Relaxed surfaces of TiNb4Mo3 (Pmmm)

Miller indices refer to the conventional cell with roughly a = 3.2 Å, b = 4.6 Å, c = 9.2 Å. A slab's termination, or an adsorbate's site, needn't be the most stable one. Unless it was free, the lattice is the bulk crystal's, which may come from another functional.

A (001) slab (3 Mo, 4 Nb and 1 Ti atoms), relaxed in RPBE with the first 4 atoms held:
8
Lattice="3.2508 0 0 0 4.6177 0 0 0 21.7184" pbc="T T F"
Nb 1.625 0 6.289
Mo 0 2.309 6.304
Mo 0 0 8.478
Nb 1.625 2.309 8.478
Nb 1.625 0 10.749
Mo 0 2.309 10.827
Ti 0 0 13.001
Nb 1.625 2.309 12.96

A (001) slab with CO added as an adsorbate (1 C, 12 Mo, 16 Nb, 1 O and 4 Ti atoms), relaxed in RPBE with the first 16 atoms held:
34
Lattice="6.5016 4.6177 0 -6.5016 4.6177 0 0 0 21.7184" pbc="T T F"
Mo -3.251 2.309 6.304
Mo 0 2.309 6.304
Mo 3.251 2.309 6.304
Nb -4.876 4.618 6.289
Nb -1.625 4.618 6.289
Nb 1.625 4.618 6.289
Nb 4.876 4.618 6.289
Mo 0 6.927 6.304
Mo 0 0 8.478
Nb -1.625 2.309 8.478
Nb 1.625 2.309 8.478
Mo -3.251 4.618 8.478
Mo 0 4.618 8.478
Mo 3.251 4.618 8.478
Nb -1.625 6.927 8.478
Nb 1.625 6.927 8.478
Nb -1.624 4.617 10.74
Nb 4.874 4.617 10.74
Mo -0.003 2.314 10.832
Mo 3.253 2.314 10.833
Nb -4.876 4.609 10.76
Nb 1.625 4.616 10.778
Mo 0.004 6.924 10.82
Mo 3.247 6.924 10.82
Nb -1.708 2.312 12.885
Nb -1.544 6.93 12.885
Nb 1.625 2.32 12.994
Ti -0.047 4.559 13.042
Ti 3.298 4.559 13.042
Ti 0.032 0.034 13.08
Ti -3.283 4.653 13.08
Nb 1.625 6.871 13.142
C -4.876 3.877 14.327
O -4.877 5.207 14.502

A (001) slab with CO added as an adsorbate (1 C, 12 Mo, 16 Nb, 1 O and 4 Ti atoms), relaxed in RPBE with the first 16 atoms held:
34
Lattice="6.5016 4.6177 0 -6.5016 4.6177 0 0 0 21.7184" pbc="T T F"
Mo -3.251 2.309 6.304
Mo 0 2.309 6.304
Mo 3.251 2.309 6.304
Nb -4.876 4.618 6.289
Nb -1.625 4.618 6.289
Nb 1.625 4.618 6.289
Nb 4.876 4.618 6.289
Mo 0 6.927 6.304
Mo 0 0 8.478
Nb -1.625 2.309 8.478
Nb 1.625 2.309 8.478
Mo -3.251 4.618 8.478
Mo 0 4.618 8.478
Mo 3.251 4.618 8.478
Nb -1.625 6.927 8.478
Nb 1.625 6.927 8.478
Mo 0 2.311 10.81
Nb -4.883 4.622 10.763
Nb -1.623 4.613 10.755
Nb 1.623 4.613 10.755
Nb 4.883 4.622 10.763
Mo -3.238 6.916 10.786
Mo 3.238 6.916 10.786
Mo 0 6.924 10.875
Nb -1.715 6.889 12.948
Nb 1.715 6.889 12.948
Nb -1.643 2.303 12.996
Nb 1.642 2.303 12.996
Ti -3.288 4.63 12.986
Ti 3.289 4.63 12.986
Ti 0 4.647 13.114
Ti 0 9.205 13.184
C 0 1.621 14.303
O 0 2.987 14.443

A (001) slab (3 Mo, 4 Nb and 1 Ti atoms), relaxed in r2SCAN with the first 4 atoms held:
8
Lattice="3.2257 0 0 0 4.5809 0 0 0 21.6573" pbc="T T F"
Ti 0 0 6.248
Nb 1.613 2.29 6.268
Mo 0 2.29 8.377
Nb 1.613 0 8.487
Mo 0 0 10.723
Nb 1.613 2.29 10.727
Nb 1.613 0 12.898
Mo 0 2.29 12.889

A (001) slab with CO added as an adsorbate (1 C, 12 Mo, 16 Nb, 1 O and 4 Ti atoms), relaxed in r2SCAN with the first 16 atoms held:
34
Lattice="6.4515 4.5809 0 -6.4515 4.5809 0 0 0 21.6573" pbc="T T F"
Mo -3.226 2.29 6.296
Mo 0 2.29 6.296
Mo 3.226 2.29 6.296
Nb -4.839 4.581 6.285
Nb -1.613 4.581 6.285
Nb 1.613 4.581 6.285
Nb 4.839 4.581 6.285
Mo 0 6.871 6.296
Mo 0 0 8.46
Nb -1.613 2.29 8.46
Nb 1.613 2.29 8.46
Mo -3.226 4.581 8.46
Mo 0 4.581 8.46
Mo 3.226 4.581 8.46
Nb -1.613 6.871 8.46
Nb 1.613 6.871 8.46
Nb -4.839 4.578 10.738
Nb -1.611 4.58 10.702
Nb 1.612 4.573 10.72
Nb 4.836 4.58 10.702
Mo -3.223 2.297 10.797
Mo 0.005 2.285 10.785
Mo 3.22 2.285 10.785
Mo -0.004 6.878 10.797
Nb -1.522 2.29 12.829
Nb -1.706 6.871 12.829
Nb 1.612 6.888 12.948
Ti -3.167 4.517 12.986
Ti 0.035 4.625 13.022
Ti 3.188 4.625 13.023
Ti -0.06 9.097 12.986
Nb 1.612 2.218 13.09
C 1.611 3.847 14.241
O 1.61 5.172 14.384

A (001) slab with CO added as an adsorbate (1 C, 12 Mo, 16 Nb, 1 O and 4 Ti atoms), relaxed in r2SCAN with the first 16 atoms held:
34
Lattice="6.4515 4.5809 0 -6.4515 4.5809 0 0 0 21.6573" pbc="T T F"
Mo -3.226 2.29 6.296
Mo 0 2.29 6.296
Mo 3.226 2.29 6.296
Nb -4.839 4.581 6.285
Nb -1.613 4.581 6.285
Nb 1.613 4.581 6.285
Nb 4.839 4.581 6.285
Mo 0 6.871 6.296
Mo 0 0 8.46
Nb -1.613 2.29 8.46
Nb 1.613 2.29 8.46
Mo -3.226 4.581 8.46
Mo 0 4.581 8.46
Mo 3.226 4.581 8.46
Nb -1.613 6.871 8.46
Nb 1.613 6.871 8.46
Nb -4.848 4.585 10.726
Nb -1.609 4.578 10.716
Nb 1.61 4.578 10.716
Nb 4.848 4.585 10.726
Mo -3.213 6.863 10.749
Mo 3.213 6.863 10.749
Mo 0 2.295 10.771
Mo 0 6.867 10.843
Nb -1.632 2.291 12.942
Nb 1.633 2.291 12.942
Ti -3.265 4.595 12.925
Ti 3.265 4.595 12.925
Nb -1.717 6.833 12.904
Nb 1.718 6.834 12.904
Ti 0.001 4.615 13.073
Ti 0 9.124 13.13
C 0.001 1.608 14.229
O 0 2.971 14.33
